Relaxed surfaces of Mg6GeSb (P4/nmm)

Miller indices refer to the conventional cell with roughly a = 4.5 Å, c = 18.7 Å. A slab's termination, or an adsorbate's site, needn't be the most stable one. Unless it was free, the lattice is the bulk crystal's, which may come from another functional.

A (103) slab (6 Ge, 36 Mg and 6 Sb atoms), relaxed in r2SCAN+rVV10:
48
Lattice="4.5326 0 0 0 22.8366 0 0 0 24.4761" pbc="T T F"
Mg 3.399 8.388 7.458
Mg 3.399 5.354 7.778
Mg 1.133 12.994 7.795
Mg 3.399 16.805 7.923
Mg 1.133 20.684 7.93
Sb 1.133 10.147 8.244
Mg 3.399 2.348 8.316
Ge 3.399 14.191 8.559
Ge 1.133 18.086 8.624
Sb 3.399 22.161 8.616
Mg 1.133 6.989 9.027
Mg 3.399 11.544 9.409
Mg 1.133 3.965 9.514
Mg 1.133 15.467 9.581
Mg 3.399 19.402 9.606
Mg 1.133 0.93 10.007
Mg 3.399 5.728 10.881
Mg 1.133 10.176 11.182
Mg 3.399 14.076 11.349
Mg 3.399 2.733 11.415
Mg 1.133 17.967 11.399
Mg 3.399 22.378 11.72
Sb 1.133 7.414 12.02
Ge 3.399 11.421 12.149
Ge 1.133 15.36 12.327
Sb 3.399 19.367 12.456
Mg 1.133 4.403 12.756
Mg 1.133 1.212 13.061
Mg 3.399 8.814 13.077
Mg 1.133 12.705 13.127
Mg 3.399 16.605 13.294
Mg 1.133 21.053 13.595
Mg 3.399 3.014 14.469
Mg 1.133 7.379 14.87
Mg 3.399 11.314 14.895
Mg 3.399 22.816 14.962
Mg 1.133 15.237 15.067
Mg 3.399 19.792 15.449
Sb 1.133 4.62 15.861
Ge 3.399 8.695 15.852
Ge 1.133 12.59 15.917
Mg 1.133 1.596 16.16
Sb 3.399 16.634 16.232
Mg 3.399 6.097 16.547
Mg 1.133 9.976 16.553
Mg 3.399 13.787 16.681
Mg 1.133 21.427 16.698
Mg 1.133 18.392 17.018

A (102) slab (6 Ge, 36 Mg and 6 Sb atoms), relaxed in r2SCAN+rVV10:
48
Lattice="4.5326 0 0 0 20.4643 0 0 0 26.4053" pbc="T T F"
Mg 3.399 5.744 7.363
Mg 1.133 1.3 7.655
Sb 3.399 2.849 8.094
Mg 1.133 7.598 8.212
Mg 3.399 18.007 8.356
Ge 1.133 19.378 8.847
Mg 1.133 14.246 8.875
Mg 1.133 4.68 9.21
Mg 3.399 9.631 9.189
Ge 3.399 15.56 9.431
Mg 3.399 0.377 9.577
Sb 1.133 11.56 9.835
Mg 1.133 16.981 10.223
Mg 3.399 6.76 10.29
Mg 3.399 13.114 10.73
Mg 3.399 3.672 11.129
Mg 1.133 8.676 11.139
Mg 1.133 19.765 11.592
Mg 1.133 5.607 12.172
Mg 3.399 15.957 12.196
Sb 3.399 0.876 12.395
Mg 1.133 12.123 12.696
Ge 1.133 17.383 12.945
Mg 1.133 2.703 13.224
Mg 3.399 7.722 13.182
Ge 3.399 13.506 13.46
Mg 3.399 18.766 13.709
Sb 1.133 9.549 14.011
Mg 3.399 4.818 14.233
Mg 1.133 14.933 14.21
Mg 3.399 11.124 14.813
Mg 3.399 1.749 15.266
Mg 1.133 6.753 15.276
Mg 1.133 17.775 15.675
Mg 1.133 3.665 16.115
Mg 3.399 13.909 16.182
Sb 3.399 19.329 16.571
Mg 1.133 10.048 16.829
Ge 1.133 15.33 16.974
Mg 1.133 0.794 17.216
Mg 3.399 5.745 17.195
Mg 3.399 16.644 17.531
Ge 3.399 11.511 17.558
Mg 1.133 12.882 18.049
Mg 3.399 2.828 18.194
Sb 1.133 7.576 18.311
Mg 3.399 9.125 18.751
Mg 1.133 4.681 19.042

A (001) slab (4 Ge, 24 Mg and 4 Sb atoms), relaxed in r2SCAN+rVV10 with the first 18 atoms held:
32
Lattice="6.4101 0 0 0 6.4101 0 0 0 32.6669" pbc="T T F"
Mg 0 1.603 12.097
Mg 3.205 1.603 12.097
Mg 0 4.808 12.097
Mg 3.205 4.808 12.097
Ge 4.808 0 13.687
Ge 1.603 3.205 13.687
Mg 0 1.603 15.263
Mg 3.205 1.603 15.263
Mg 0 4.808 15.263
Mg 3.205 4.808 15.263
Sb 1.603 0 17.033
Sb 4.808 3.205 17.033
Mg 0 1.603 19.096
Mg 3.205 1.603 19.096
Mg 0 4.808 19.096
Mg 3.205 4.808 19.096
Mg 4.808 0 21.194
Mg 1.603 3.205 21.194
Sb 4.808 0 7.218
Mg 3.215 1.593 8.912
Mg 6.4 1.593 8.912
Mg 3.215 4.817 8.912
Mg 6.4 4.817 8.912
Ge 1.603 0 10.552
Ge 4.808 3.205 10.552
Mg 1.603 0 21.355
Mg 4.808 3.205 21.355
Mg 0.027 1.629 23.551
Mg 3.178 1.629 23.551
Mg 0.027 4.781 23.551
Mg 3.178 4.781 23.551
Sb 1.603 3.205 25.352

A (101) slab (6 Ge, 36 Mg and 6 Sb atoms), relaxed in r2SCAN+rVV10:
48
Lattice="4.5326 0 0 0 18.8985 0 0 0 26.8396" pbc="T T F"
Mg 1.133 14.071 7.255
Ge 3.399 15.476 7.522
Mg 3.399 5.491 7.649
Mg 1.133 16.956 7.893
Mg 1.133 7.48 8.104
Mg 1.133 1.198 8.649
Mg 3.399 9.693 8.602
Sb 1.133 11.653 8.842
Sb 3.399 2.831 8.968
Mg 3.399 13.414 9.333
Mg 1.133 4.805 9.637
Mg 3.399 16.424 10.078
Mg 3.399 7.11 10.275
Ge 1.133 18.01 10.459
Mg 1.133 9.18 10.709
Mg 3.399 0.634 10.825
Mg 1.133 12.832 11.497
Mg 3.399 4.249 11.717
Ge 3.399 14.349 11.961
Mg 1.133 6.377 12.341
Mg 1.133 15.896 12.31
Mg 3.399 8.655 12.906
Mg 1.133 0.047 13.05
Sb 1.133 10.612 13.358
Sb 3.399 1.764 13.482
Mg 3.399 12.329 13.789
Mg 1.133 3.72 13.934
Mg 3.399 5.999 14.499
Mg 3.399 15.378 14.53
Ge 1.133 16.925 14.878
Mg 1.133 8.127 15.123
Mg 3.399 18.442 15.343
Mg 1.133 11.742 16.014
Mg 3.399 3.196 16.131
Ge 3.399 13.264 16.38
Mg 1.133 5.266 16.564
Mg 1.133 14.851 16.761
Mg 3.399 7.571 17.203
Mg 1.133 17.861 17.507
Sb 1.133 9.545 17.871
Sb 3.399 0.723 17.997
Mg 1.133 2.682 18.237
Mg 3.399 11.178 18.191
Mg 3.399 4.896 18.735
Mg 3.399 14.319 18.946
Mg 1.133 6.885 19.19
Ge 1.133 15.798 19.317
Mg 3.399 17.203 19.585

A (203) slab (10 Ge, 60 Mg and 10 Sb atoms), relaxed in r2SCAN+rVV10:
80
Lattice="4.5326 0 0 0 39.1323 0 0 0 26.4564" pbc="T T F"
Mg 3.399 6.202 7.397
Mg 1.133 14.81 7.999
Mg 1.133 1.791 8.088
Mg 1.133 8.136 8.067
Sb 3.399 3.383 8.384
Ge 3.399 16.172 8.426
Mg 3.399 10.287 8.832
Mg 1.133 17.595 8.982
Mg 3.399 37.224 9.15
Mg 1.133 5.317 9.304
Sb 1.133 12.206 9.279
Mg 3.399 24.96 9.527
Ge 1.133 38.653 9.483
Mg 3.399 13.905 9.971
Mg 3.399 1.039 10.072
Mg 1.133 20.55 10.072
Mg 1.133 33.548 10.096
Mg 3.399 7.517 10.19
Mg 1.133 26.887 10.248
Sb 3.399 22.151 10.53
Ge 3.399 34.91 10.505
Mg 1.133 9.52 10.855
Mg 3.399 29.043 10.958
Mg 3.399 16.811 11.085
Mg 1.133 36.417 11.133
Mg 3.399 4.508 11.314
Mg 1.133 23.995 11.397
Sb 1.133 30.992 11.362
Ge 1.133 18.324 11.688
Mg 1.133 13.062 12.052
Mg 3.399 32.631 12.098
Mg 1.133 0.183 12.183
Mg 1.133 6.547 12.167
Mg 3.399 19.808 12.268
Mg 3.399 26.306 12.313
Ge 3.399 14.51 12.679
Sb 3.399 1.845 12.819
Mg 3.399 8.741 12.982
Mg 1.133 28.368 13.064
Mg 1.133 16.013 13.232
Mg 3.399 35.598 13.225
Mg 3.399 23.243 13.392
Mg 1.133 3.737 13.475
Sb 1.133 10.633 13.638
Ge 1.133 37.101 13.777
Mg 1.133 25.305 14.143
Mg 1.133 31.803 14.189
Mg 3.399 5.932 14.289
Mg 3.399 12.295 14.273
Mg 1.133 18.98 14.358
Mg 3.399 38.549 14.405
Ge 3.399 33.287 14.768
Mg 1.133 7.97 15.143
Sb 3.399 20.619 15.095
Mg 3.399 27.616 15.059
Mg 3.399 15.194 15.324
Mg 1.133 34.799 15.372
Mg 1.133 22.568 15.498
Mg 3.399 2.959 15.601
Sb 1.133 29.46 15.926
Ge 1.133 16.701 15.951
Mg 3.399 24.724 16.209
Mg 1.133 4.962 16.267
Mg 1.133 11.44 16.384
Mg 3.399 18.063 16.361
Mg 3.399 31.061 16.385
Mg 1.133 37.706 16.485
Mg 1.133 26.651 16.929
Ge 3.399 12.958 16.973
Sb 3.399 0.272 17.177
Mg 3.399 7.162 17.152
Mg 1.133 14.387 17.306
Mg 3.399 34.016 17.474
Mg 1.133 2.192 17.625
Ge 1.133 35.439 18.03
Sb 1.133 9.095 18.073
Mg 3.399 4.343 18.39
Mg 3.399 10.688 18.369
Mg 3.399 36.801 18.458
Mg 1.133 6.277 19.059

A (115) slab (10 Ge, 60 Mg and 10 Sb atoms), relaxed in r2SCAN+rVV10:
80
Lattice="6.4101 0 0 3.205 24.3601 0 0 0 24.7221" pbc="T T F"
Sb 6.41 0.642 7.124
Mg 4.748 22.545 7.165
Mg 8.072 22.545 7.165
Mg 1.56 3.235 7.399
Mg 4.85 3.235 7.399
Ge 3.205 20.319 7.391
Mg 6.41 5.977 7.461
Mg 3.205 5.931 7.6
Mg 4.672 18.054 7.643
Mg 8.148 18.054 7.643
Sb 3.205 11.192 7.738
Mg 4.829 13.678 7.699
Mg 7.991 13.678 7.699
Ge 3.205 15.821 7.69
Mg 1.583 8.683 7.767
Mg 4.828 8.683 7.767
Mg 1.575 1.005 9.63
Mg 4.835 1.005 9.63
Mg 4.782 20.449 9.607
Mg 8.038 20.449 9.607
Sb 6.41 22.842 9.561
Ge 6.41 18.201 9.764
Mg 4.773 15.895 9.937
Mg 8.048 15.895 9.937
Mg 3.205 3.68 9.977
Mg 6.41 3.868 10.032
Ge 6.41 13.675 10.044
Mg 1.603 6.497 10.196
Mg 4.807 6.497 10.196
Mg 1.643 11.482 10.159
Mg 4.767 11.482 10.159
Sb 6.41 9.084 10.354
Mg 4.797 18.257 12.016
Mg 8.024 18.257 12.016
Sb 3.205 20.693 12.046
Mg 4.807 23.289 12.078
Mg 8.013 23.289 12.078
Mg 6.41 1.585 12.335
Ge 3.205 16.057 12.266
Mg 3.205 1.691 12.387
Mg 4.83 13.818 12.361
Mg 7.99 13.818 12.361
Ge 3.205 11.579 12.456
Mg 1.603 4.347 12.644
Mg 4.807 4.347 12.644
Sb 3.205 6.943 12.676
Mg 1.614 9.379 12.706
Mg 4.797 9.379 12.706
Sb 6.41 18.552 14.368
Mg 4.807 21.139 14.526
Mg 8.013 21.139 14.526
Mg 4.767 16.154 14.563
Mg 8.053 16.154 14.563
Ge 6.41 13.961 14.678
Mg 6.41 23.768 14.691
Mg 3.205 23.956 14.745
Mg 1.637 11.741 14.785
Mg 4.773 11.741 14.785
Ge 6.41 9.435 14.958
Mg 1.63 2.271 15.092
Mg 4.78 2.271 15.092
Mg 1.628 7.187 15.115
Mg 4.782 7.187 15.115
Sb 6.41 4.794 15.161
Ge 3.205 11.815 17.032
Mg 4.829 13.958 17.023
Mg 7.991 13.958 17.023
Sb 3.205 16.444 16.984
Mg 4.828 18.953 16.955
Mg 7.993 18.953 16.955
Mg 1.738 9.582 17.079
Mg 4.672 9.582 17.079
Mg 3.205 21.705 17.122
Mg 1.645 0.041 17.323
Mg 4.765 0.041 17.323
Ge 3.205 7.317 17.331
Mg 6.41 21.659 17.261
Sb 3.205 2.634 17.598
Mg 1.662 5.091 17.557
Mg 4.748 5.091 17.557
